Relaxed surfaces of Rb2ZnI4 (P21/m)

Miller indices refer to the conventional cell with roughly a = 7.8 Å, b = 8.1 Å, c = 10.2 Å, beta = 109.5°. A slab's termination, or an adsorbate's site, needn't be the most stable one. Unless it was free, the lattice is the bulk crystal's, which may come from another functional.

A (011) slab (16 I, 8 Rb and 4 Zn atoms), relaxed in r2SCAN:
28
Lattice="7.8008 0 0 3.4263 12.7596 0 0 0 26.3496" pbc="T T F"
I 7.065 6.402 8.136
I 3.482 3.346 8.167
Rb 5.964 9.948 8.449
I 8.803 12.273 8.415
Rb 7.577 2.776 8.824
I 2.801 8.406 9.607
Zn 3.898 1.284 9.681
Zn 8.451 7.071 10.26
I 1.675 0.141 10.539
Rb 4.691 5.659 11.044
I 8.869 4.934 11.723
I 6.935 8.687 11.693
I 5.303 2.043 11.779
Rb 9.735 11.231 12.043
Rb 2.441 2.467 14.307
I 3.307 8.763 14.626
I 6.873 11.654 14.57
I 5.24 5.01 14.657
Rb 7.484 8.039 15.305
I 7.074 0.797 15.81
Zn 3.724 6.627 16.09
I 1.574 5.291 16.743
Zn 8.277 12.413 16.669
Rb 4.599 10.921 17.525
I 3.373 1.424 17.935
Rb 6.212 3.75 17.901
I 5.111 7.296 18.213
I 8.694 10.352 18.183

A (10-1) slab (16 I, 8 Rb and 4 Zn atoms), relaxed in r2SCAN:
28
Lattice="8.2168 0 0 0 10.6971 0 0 0 27.8738" pbc="T T F"
Rb 2.054 4.655 8.231
I 2.054 8.237 8.397
I 0.032 1.646 8.643
I 4.076 1.646 8.643
Rb 6.163 9.278 9.03
I 6.163 5.402 9.067
Zn 6.163 2.831 9.667
Zn 2.054 7.875 10.968
I 2.054 5.357 11.778
Rb 2.054 1.511 11.863
I 4.117 9.041 12.096
I 8.208 9.041 12.096
I 6.163 2.406 12.271
Rb 6.163 5.998 12.791
Rb 2.054 7.889 15.082
I 2.054 0.784 15.603
I 0.009 4.846 15.777
I 4.1 4.846 15.777
Rb 6.163 1.679 16.011
I 6.163 8.53 16.095
Zn 6.163 6.013 16.906
Zn 2.054 0.36 18.206
Rb 2.054 4.61 18.844
I 2.054 8.485 18.806
I 4.14 1.544 19.231
I 8.185 1.544 19.231
I 6.163 5.65 19.477
Rb 6.163 9.233 19.642

A (010) slab (16 I, 8 Rb and 4 Zn atoms), relaxed in r2SCAN:
28
Lattice="7.8008 0 0 3.4263 9.7617 0 0 0 32.3805" pbc="T T F"
I 10.263 7.735 8.072
Rb 8.062 5.497 10.145
Zn 3.897 7.07 10.109
I 4.43 4.477 10.21
Rb 5.628 0.778 10.349
I 6.078 8.49 10.381
I 8.595 2.316 11.914
I 10.23 7.598 12.256
I 4.995 1.413 14.115
Zn 7.171 2.864 14.064
Rb 3.126 4.526 14.139
Rb 5.35 8.978 14.108
I 6.777 5.448 14.209
I 0.878 2.193 16.097
I 10.35 7.569 16.284
I 4.45 4.314 18.172
Rb 8.101 5.236 18.242
Rb 5.877 0.784 18.273
Zn 4.056 6.898 18.317
I 6.232 8.348 18.266
I 0.997 2.164 20.125
I 2.632 7.446 20.466
I 5.149 1.271 22
Rb 5.599 8.983 22.031
Rb 3.165 4.265 22.235
I 6.797 5.284 22.17
Zn 7.33 2.692 22.272
I 0.964 2.027 24.309

A (11-2) slab (24 I, 12 Rb and 6 Zn atoms), relaxed in r2SCAN with the first 18 atoms held:
42
Lattice="11.33 0 0 2.9471 13.1628 0 0 0 28.35" pbc="T T F"
I 2.392 0.699 11.945
I 5.138 9.607 12.009
I 9.727 11.146 12.146
I 9.526 6.891 12.21
I 9.358 2.38 12.553
Rb 13.609 12.315 13.62
Rb 6.095 6.288 13.653
Zn 10.017 9.017 13.659
I 5.337 2.575 14.019
I 12.54 8.811 14.332
Zn 7.86 2.369 14.691
Rb 11.783 5.097 14.697
Rb 7.215 12.233 14.73
I 8.519 9.005 15.797
I 8.351 4.494 16.14
I 8.15 0.239 16.204
I 1.409 1.778 16.341
I 4.155 10.687 16.405
I 3.449 3.053 7.889
I 3.859 7.404 8.071
I 6.642 11.723 8.487
Zn 4.083 5.132 9.299
Rb 7.231 8.293 9.391
Rb 11.716 2.614 9.706
I 13.743 12.029 9.684
I 6.559 4.813 10.171
Rb 5.64 1.258 10.39
Zn 4.924 11.742 10.41
Rb 12.961 8.597 10.696
I 2.532 5.168 11.513
I 4.015 6.218 16.837
Rb 4.916 2.789 17.654
Zn 4.57 12.806 17.94
Rb 12.237 10.128 17.96
I 11.318 6.572 18.179
Rb 6.161 8.771 18.644
I 7.081 12.519 18.666
Rb 10.646 3.093 18.959
Zn 2.464 6.253 19.051
I 14.182 12.825 19.863
I 2.688 3.981 20.279
I 3.098 8.332 20.462
